Relaxed structures: amorphous In41Si24Ga22Sn13 oxide

A learned potential made each cell by melting and quenching, and DFT then relaxed it at 0 K.

A cell of the glass, with its volume free (Ga8In16O64Si9Sn5), relaxed in r2SCAN+rVV10:
102
Lattice="10.9169 0 0 0 10.9169 0 0 0 10.9169" pbc="T T T"
O 3.469 5.783 -0.001
O 5.829 8.953 0.131
In 10.26 4.405 0.186
In 1.996 1.532 0.323
O 5.842 4.049 0.557
O 1.379 6.851 0.651
Ga 7.619 9.056 0.688
O 9.48 8.908 0.758
O 9.612 6.186 0.939
Sn 4.476 10.126 1.001
O 0.921 10.721 0.978
O 0.487 2.8 1.149
Ga 9.944 10.693 1.149
O 6.503 1.583 1.397
O 3.621 0.989 1.461
O 8.924 3.2 1.484
O 8.047 10.552 1.791
O 3.165 8.94 1.916
In 2.743 6.683 2.088
O 7.248 7.829 2.17
Si 10.22 2.524 2.263
In 6.196 3.585 2.547
Ga 1.738 9.995 2.461
Si 6.996 0.551 2.679
O 10.053 0.969 2.68
In 8.969 6.573 2.809
O 5.543 10.609 2.765
O 7.017 5.473 2.904
O 4.628 6.687 2.93
Si 6.227 6.903 3.048
O 2.111 4.756 3.142
O 0.226 9.169 3.146
In 4.113 1.214 3.499
O 10.578 3.47 3.54
O 7.131 2.002 3.626
O 4.476 3.243 3.622
O 10.814 6.073 3.738
O 2.228 0.308 3.757
Si 0.699 4.658 3.96
O 2.343 7.378 4.118
In 9.738 10.345 4.327
O 7.58 10.696 4.324
O 9.297 8.136 4.512
O 6.206 7.534 4.575
Sn 0.482 7.823 4.703
Ga 4.131 7.42 4.823
In 3.29 4.227 4.988
O 8.365 5.522 5.108
O 9.563 1.329 5.329
Ga 7.707 1.563 5.326
O 4.087 9.118 5.416
O 4.571 0.828 5.507
O 1.157 4.362 5.505
In 2.605 10.692 5.729
O 0.565 9.64 5.768
O 4.205 5.88 5.854
In 7.882 7.36 5.857
In 5.868 10.055 5.902
O 7.089 3.29 6.116
Si 8.145 4.514 6.343
O 1.576 1.481 6.526
O 0.461 7.087 6.572
Sn 10.661 2.238 6.686
O 6.995 0.738 6.839
O 3.723 3.377 6.84
O 9.574 3.923 6.774
O 7.237 8.805 7.041
In 5.578 2.47 7.531
O 7.656 5.558 7.549
In 0.509 5.38 7.731
Ga 4.336 5.694 7.744
In 0.945 8.779 7.748
O 2.655 9.947 7.715
O 9.691 0.946 8.046
O 0.645 3.347 8.097
Sn 2.444 2.523 8.178
O 5.284 10.033 8.197
O 3.97 1.213 8.306
O 4.883 7.334 8.253
Ga 7.825 0.384 8.516
O 2.624 5.524 8.468
O 5.274 4.339 8.694
Si 3.83 10.54 8.666
O 9.769 6.489 8.822
Sn 6.325 8.439 8.922
O 6.905 1.858 9.116
Si 8.289 5.83 9.083
O 10.69 9.691 9.172
Si 10.602 0.387 9.332
O 1.154 1.1 9.333
O 1.444 7.534 9.307
O 7.741 9.796 9.566
O 8.522 4.378 9.823
O 7.395 6.955 9.815
O 0.833 5.051 9.941
O 3.037 2.998 10.091
Si 2.071 6.155 10.06
O 3.467 10.339 10.209
Ga 4.411 4.27 10.357
O 9.639 0.852 10.565
In 10.598 7.659 10.551
In 7.418 2.771 10.832

A cell of the glass, with its volume free (Ga9In15O64Si9Sn5), relaxed in r2SCAN+rVV10:
102
Lattice="10.9896 0 0 0 10.9896 0 0 0 10.9896" pbc="T T T"
O 9.333 10.593 0.193
O 8.365 2.956 0.488
O 3.658 9.85 0.457
Sn 6.879 1.619 0.707
O 0.348 8.349 0.676
O 5.502 3.022 0.857
Si 2.496 6.024 0.954
O 5.585 7.346 0.968
Si 1.281 1.125 1.076
O 2.744 1.837 1.132
O 3.638 4.869 1.115
O 0.066 2.127 1.234
Sn 9.557 9.029 1.401
Ga 6.103 9.265 1.405
O 5.783 0.16 1.468
O 3.017 7.386 1.629
Ga 10.407 5.478 1.668
O 1.269 5.448 1.934
Ga 9.483 2.541 2.003
O 9.601 7.048 2.133
O 7.724 8.793 2.101
In 3.783 0.079 2.151
O 8.141 1.168 2.196
O 1.516 10.948 2.208
In 5.393 4.181 2.607
O 9.481 4.278 2.665
Ga 4.536 7.318 2.748
O 5.04 9.103 3.017
O 6.019 6.089 3.214
O 10.066 9.794 3.266
In 7.939 6.995 3.374
O 6.478 2.653 3.703
Ga 0.81 10.158 3.716
Si 7.666 1.559 3.755
O 3.848 3.803 3.92
In 2.15 4.943 3.878
O 2.086 8.92 3.997
O 4.032 0.64 4.073
O 9.17 2.113 4.104
O 0.802 3.447 4.259
O 3.48 6.726 4.267
O 7.381 0.128 4.443
In 9.746 4 4.792
O 1.069 6.494 4.947
Si 2.273 7.633 4.927
O 7.696 8.387 4.917
In 5.479 10.333 4.851
O 9.11 5.929 5.003
O 0.884 0.3 5.172
In 9.045 9.999 5.213
In 4.354 2.404 5.331
Ga 1.031 2.106 5.513
O 10.794 9.051 6.016
O 5.22 8.696 6.149
O 5.565 1.065 6.261
In 10.401 6.965 6.28
In 6.789 7.287 6.417
O 2.538 2.263 6.51
O 10.587 2.806 6.46
O 2.35 8.211 6.481
O 8.123 3.051 6.555
O 6.633 5.296 6.56
O 9.115 0.472 6.706
Ga 1.203 10.096 6.708
Si 9.317 1.999 7.099
O 2.986 10.576 7.218
O 4.741 3.543 7.284
O 3.339 5.771 7.259
O 8.803 7.777 7.351
Si 7.522 4.33 7.478
Ga 4.34 9.43 7.584
O 0.763 0.457 8.014
O 0.443 6.357 7.996
Ga 2.554 1.233 8.077
O 8.823 5.081 8.136
In 5.691 1.827 8.169
Si 3.981 4.631 8.222
Sn 2.282 7.106 8.224
O 5.672 10.458 8.292
O 6.758 7.516 8.656
O 9.498 2.046 8.752
O 6.949 3.472 8.774
Si 8.282 8.151 8.813
O 8.202 9.81 8.803
O 3.921 8.167 8.934
O 2.8 3.949 9.126
O 1.235 8.688 9.112
O 3.901 1.499 9.313
O 4.925 5.413 9.374
Si 6.777 10.337 9.428
In 10.262 0.198 9.47
O 6.949 0.911 9.847
In 8.994 3.856 9.782
In 10.891 6.869 9.961
Sn 5.339 7.24 10.039
O 9.034 7.735 10.161
O 2.024 6.426 10.416
O 6.331 9.255 10.522
O 1.125 0.219 10.689
In 3.673 3.135 10.781
O 10.288 5.104 10.86
Sn 1.925 9.276 10.912

A cell of the glass, with its volume free (Ga8In16O64Si9Sn5), relaxed in r2SCAN+rVV10:
102
Lattice="10.9637 0 0 0 10.9637 0 0 0 10.9637" pbc="T T T"
O 4.147 0.668 0.208
O 7.311 1.498 0.198
O 8.841 9.827 0.198
Si 4.975 10.186 0.162
Sn 1.983 0.648 0.342
In 10.541 3.316 0.304
O 9.535 7.291 0.253
O 3.988 3.945 0.368
Si 8.289 8.334 0.494
In 0.354 8.352 1
O 6.449 5.664 1.198
O 8.779 3.409 1.382
O 1.119 10.214 1.547
Si 7.668 2.275 1.602
O 5.719 10.088 1.606
O 2.152 1.91 1.934
O 6.114 2.872 1.928
O 3.297 6.349 1.884
O 7.709 8.154 2.013
In 4.707 4.965 2.138
O 0.488 3.96 2.531
O 9.561 5.796 2.621
O 1.091 7.369 2.73
O 9.976 8.841 2.793
O 7.972 1.308 2.865
O 10.613 1.604 2.914
Si 1.02 2.448 2.918
In 7.574 6.225 2.876
O 3.275 8.758 2.983
Si 2.697 7.233 3.062
In 10.813 10.622 3.265
Sn 4.906 9.732 3.372
Si 10.38 4.741 3.514
Ga 5.392 2.361 3.583
O 4.028 3.647 3.664
Ga 8.167 8.982 3.742
O 4.503 0.708 3.759
O 5.85 5.805 3.829
Ga 10.515 7.377 3.898
O 6.382 8.768 4.203
Ga 8.517 2.106 4.441
O 1.536 2.49 4.468
O 9.589 3.69 4.473
O 0.146 5.702 4.599
O 2.965 6.57 4.578
O 8.699 7.338 4.656
O 8.97 10.321 4.74
O 6.696 2.555 4.864
O 1.242 10.662 4.894
In 2.916 1.088 5.024
Ga 3.449 4.334 5.327
In 5.169 7.104 5.308
O 0.353 8.232 5.425
O 4.218 9.149 5.423
O 9.48 1.607 5.947
O 4.116 2.672 6.108
In 0.14 3.006 6.072
Si 0.777 9.643 6.095
O 1.796 4.378 6.265
In 1.286 6.434 6.317
O 4.53 5.365 6.427
O 6.723 0.37 6.715
O 3.57 0.359 6.828
Sn 6.106 2.244 6.842
In 8.547 7.155 6.844
Si 3.64 9.717 6.804
Sn 8.648 10.817 6.756
O 6.484 7.291 6.868
O 2.059 9.294 7.018
O 10.645 10.255 7.112
O 7.639 3.426 7.204
O 10.42 6.433 7.433
O 1.089 1.85 7.495
O 8.241 9.079 7.736
O 2.511 6.906 7.927
In 3.079 2.207 8.017
Ga 3.925 5.762 8.111
O 4.324 9.12 8.11
In 6.286 8.631 8.496
O 5.094 2.08 8.589
O 8.91 0.67 8.716
In 0.07 0.591 8.845
Ga 8.182 4.075 8.768
O 3.144 4.281 8.881
O 8.137 5.995 8.863
O 5.04 6.648 9.256
O 9.903 4.116 9.447
In 2.614 8.513 9.355
In 10.441 6.219 9.519
O 1.722 10.49 9.622
O 6.721 3.964 9.947
O 6.158 10.337 9.931
O 2.441 2.276 10.072
Ga 7.911 0.066 10.15
Sn 6.58 5.948 10.237
O 0.961 7.574 10.177
Si 2.632 3.889 10.4
O 7.089 7.917 10.425
In 5.359 2.434 10.632
O 0.049 1.364 10.819
O 1.244 4.556 10.856
O 3.934 9.01 10.861

A cell of the glass, with its volume free (Ga9In15O64Si9Sn5), relaxed in r2SCAN+rVV10:
102
Lattice="11.0864 0 0 0 11.0864 0 0 0 11.0864" pbc="T T T"
In 6.537 6.867 0.003
O 5.45 8.486 0.298
O 2.61 3.239 0.352
Sn 3.628 7.715 0.455
O 7.727 5.333 0.561
In 9.752 5.649 0.597
Si 0.272 8.429 0.728
O 5.522 3.58 0.811
O 2.973 9.7 0.809
Ga 3.538 0.375 0.926
Si 1.21 3.745 0.946
O 10.006 7.621 0.879
O 1.62 7.538 1.04
Sn 0.08 0.592 1.133
Ga 6.422 2.002 1.054
O 0.018 2.655 1.294
O 7.912 10.313 1.522
O 5.094 0.9 1.752
O 0.342 9.718 1.797
O 1.959 0.983 1.927
Ga 6.667 4.599 1.921
O 7.568 2.945 2.164
O 1.629 4.488 2.377
O 3.748 7.326 2.509
O 9.937 4.95 2.587
O 6.266 6.312 2.58
O 9.782 0.757 2.709
In 9.507 2.922 3.002
In 2.079 8.665 2.997
Si 8.547 10.746 2.955
O 4.519 4.69 3.114
Si 4.782 6.301 3.268
O 0.497 7.258 3.544
O 3.262 10.631 3.47
In 5.324 0.053 3.618
Si 2.282 0.851 3.552
Ga 2.985 3.876 3.559
O 7.402 0.553 3.756
O 3.141 2.147 3.94
Sn 0.394 5.265 3.92
O 8.892 9.489 3.94
O 5.487 9.213 4.204
O 0.047 3.253 4.358
O 1.046 0.58 4.541
O 8.211 3.638 4.696
O 4.608 6.663 4.849
O 8.282 6.868 4.757
O 2.231 4.965 4.892
In 10.15 7.885 4.878
In 7.165 8.516 5.058
O 2.227 8.735 5.056
O 5.354 1.448 5.237
In 7.361 1.931 5.472
Ga 8.649 5.224 5.55
O 10.472 5.742 5.608
In 4.174 8.677 5.794
Ga 3.529 5.669 6.038
O 9.216 1.265 6.05
In 0.046 2.286 6.126
In 1.503 10.339 6.149
O 10.602 9.296 6.357
O 3.762 10.737 6.463
Si 4.502 1.093 6.622
O 7.708 9.843 6.627
Ga 9.342 10.654 6.71
O 4.535 4.413 6.817
O 5.863 8.055 6.825
O 3.348 2.133 7.101
O 3.114 7.134 7.086
O 0.658 0.724 7.303
O 8.082 4.912 7.254
O 8.851 7.446 7.615
O 5.759 1.194 7.652
Si 3.641 3.57 7.887
O 1.76 9.262 7.973
O 10.662 3.068 8.089
O 2.274 4.405 8.136
Sn 7.11 8.641 8.233
Si 2.192 7.685 8.28
Si 8.345 6.025 8.373
O 0.763 6.921 8.469
O 9.521 10.638 8.576
In 10.336 8.558 8.665
In 0.371 4.84 8.815
O 6.951 6.62 9.037
In 10.733 1.234 9.096
O 4.464 3.262 9.251
O 6.445 10.173 9.344
Ga 5.53 0.739 9.392
O 9.517 5.625 9.439
O 3.057 8.012 9.617
In 2.272 10.154 9.825
O 8.424 8.672 9.929
O 3.885 0.457 10.157
O 0.377 9.116 10.33
O 1.139 0.707 10.465
O 6.912 1.224 10.567
Sn 8.081 10.542 10.609
Ga 4.121 4.112 10.832
O 9.61 0.737 10.919
O 0.494 4.787 10.983
O 4.43 5.914 11.057

A cell of the glass, with its volume free (Ga8In16O64Si9Sn5), relaxed in r2SCAN+rVV10:
102
Lattice="10.9124 0 0 0 10.9124 0 0 0 10.9124" pbc="T T T"
In 8.672 0.04 0.241
O 0.308 3.502 0.152
O 2.06 1.476 0.58
Si 7.069 2.99 0.604
O 10.729 6.989 0.825
In 6.835 8.334 0.846
O 10.253 1.14 1.028
Si 0.656 2.151 0.972
O 3.735 5.829 1.045
Ga 4.161 1.611 1.339
O 8.435 3.417 1.442
Sn 9.533 5.338 1.399
O 8.003 6.72 1.464
O 6.029 2.175 1.629
In 1.826 6.727 1.744
O 3.579 3.351 2.018
O 8.107 9.89 2.093
Si 4.092 4.868 2.311
O 0.49 5.307 2.439
O 0.654 2.599 2.561
O 5.653 7.877 2.572
O 2.905 8.157 2.619
O 5.654 4.773 2.793
In 9.567 2.08 2.898
O 3.64 1.04 3.015
O 8.93 5.122 3.349
In 7.096 6.198 3.277
Si 4.293 8.28 3.439
O 3.143 5.471 3.485
Si 8.662 9.848 3.633
O 1.4 10.898 3.601
In 2.374 2.63 3.725
In 5.875 2.7 3.69
O 7.786 2.026 3.837
O 9.671 0.205 3.951
O 4.278 9.822 3.974
O 9.717 8.63 4.064
Si 2.955 10.79 4.198
In 10.741 5.162 4.392
O 4.249 3.393 4.826
O 7.506 9.799 4.8
O 4.418 7.428 4.866
O 10.132 3.189 5.006
O 1.56 4.096 5.105
O 7.504 7.043 5.07
Sn 0.248 10.247 5.154
O 2.842 1.158 5.34
O 5.609 1.183 5.28
Ga 8.393 2.893 5.371
O 7.003 4.089 5.374
O 2.21 9.557 5.406
Sn 3.401 5.145 5.491
Ga 9.08 7.807 5.73
Ga 7.008 0.232 5.918
O 10.294 6.408 5.982
O 2.34 6.635 6.221
In 6.033 7.551 6.381
Ga 3.16 8.354 6.434
O 0.332 0.824 6.535
O 8.302 1.456 6.46
Sn 4.271 2.034 6.505
O 5.184 5.512 6.573
O 10.048 9.228 6.63
In 0.587 2.973 6.711
Si 6.368 4.402 6.857
O 3.062 3.632 7.062
O 4.761 8.877 7.22
O 5.881 2.968 7.501
In 0.705 6.801 7.532
O 7.897 7.792 7.531
O 7.473 4.947 7.848
O 6.904 10.736 7.773
O 3.984 0.803 8.038
O 1.929 8.479 7.953
O 9.691 3.118 8.057
O 0.875 4.824 8.303
Ga 0.275 0.578 8.361
In 7.922 1.989 8.408
In 8.604 9.517 8.397
O 1.192 2.185 8.679
Ga 2.706 4.501 8.688
O 3.479 6.104 8.936
O 9.476 0.401 9.024
O 10.227 7.253 9.034
In 5.267 10.21 9.04
In 8.084 6.336 9.175
O 1.67 10.654 9.301
Ga 10.521 3.963 9.444
Si 2.296 9.123 9.408
Sn 2.913 1.526 9.617
O 3.501 3.421 9.905
O 3.791 9.097 9.91
O 6.372 7.083 10.073
In 4.935 5.548 10.224
O 9.279 5.073 10.301
O 7.023 9.83 10.302
O 7.586 1.823 10.447
Si 10.668 7.96 10.452
O 1.343 8.347 10.485
O 9.564 9.125 10.498
O 4.475 0.785 10.659
O 6.396 4.203 10.737

A cell of the glass, with its volume free (Ga8In16O64Si9Sn5), relaxed in r2SCAN+rVV10:
102
Lattice="10.9791 0 0 0 10.9791 0 0 0 10.9791" pbc="T T T"
Sn 5.255 9.749 0.025
Si 2.054 4.556 0.125
Si 3.817 2.397 0.178
Si 7.482 1.274 0.251
O 6.144 0.465 0.467
In 6.135 4.207 0.562
O 0.667 5.183 0.666
Sn 9.923 10.092 0.765
In 2.113 10.702 0.792
In 0.602 7.333 0.876
O 2.569 3.257 1.009
In 7.744 7.617 1.055
O 4.953 2.597 1.308
Sn 4.126 7.256 1.501
O 5.818 8.354 1.536
O 0.685 9.324 1.675
O 7.96 1.596 1.804
O 3.841 9.849 1.758
O 10.132 3.121 1.939
O 5.105 5.584 1.86
O 8.627 9.241 2.049
Ga 10.817 4.746 2.284
O 2.247 6.958 2.331
O 10.309 6.514 2.374
O 10.073 0.45 2.494
O 7.007 3.882 2.517
O 1.89 0.707 2.631
Si 9.354 1.934 2.647
In 6.088 2.066 2.983
O 7.676 6.669 3.041
In 2.267 2.576 3.266
Ga 6.357 5.437 3.272
O 6.227 0.133 3.443
O 1.265 4.379 3.378
In 0.718 10.276 3.62
O 4.202 7.592 3.691
In 4.791 9.666 3.732
In 8.076 10.231 3.795
Si 2.622 7.207 3.928
O 4.199 2.519 4.104
In 9.433 7.272 4.085
O 8.954 2.153 4.179
O 1.799 8.491 4.478
O 6.632 8.811 4.531
O 10.035 9.3 4.521
O 5.378 4.808 4.709
O 1.183 2.357 5.11
O 2.551 6.047 5.074
O 10.08 5.68 5.247
O 6.424 2.387 5.327
Si 5.071 3.286 5.262
In 0.843 4.599 5.408
O 1.453 10.83 5.53
O 8.46 10.913 5.737
O 3.984 9.87 5.758
Si 6.873 8.102 5.947
O 8.467 7.703 6.011
Sn 8.272 1.901 6.061
O 6.092 6.747 6.249
Ga 2.164 9.185 6.249
Si 1.236 1.284 6.345
In 4.279 5.881 6.374
Ga 9.997 9.969 6.418
O 4.337 3.654 6.632
O 8.764 3.664 6.848
In 8.726 5.748 6.924
O 10.681 0.894 6.964
O 0.453 8.861 7.047
O 6.517 9.191 7.15
O 0.999 3.787 7.23
O 2.341 1.424 7.498
Ga 4.67 9.631 7.483
O 3.284 8.302 7.604
O 8.017 1.454 8.036
O 3.024 5.543 7.958
In 2.979 3.303 8.178
O 9.304 9.709 8.266
O 10.262 5.92 8.371
O 7.127 4.785 8.482
O 7.899 7.206 8.558
Ga 8.089 3.197 8.742
Ga 0.05 4.286 8.704
Ga 7.587 9.091 8.691
In 10.606 7.963 8.803
In 10.03 0.892 8.995
O 5.289 6.71 9.069
O 5.031 10.306 9.089
Si 6.794 6.2 9.237
Sn 3.238 7.022 9.258
O 9.872 3.018 9.368
O 1.591 3.91 9.702
O 4.294 3.312 9.907
O 1.346 7.52 9.875
O 7.081 8.983 10.411
O 7.299 2.72 10.479
O 0.317 10.902 10.472
O 8.714 0.393 10.633
O 3.314 0.955 10.734
O 7.175 5.92 10.829
O 3.749 8.302 10.756
O 9.802 8.198 10.855
O 3.158 5.749 10.973
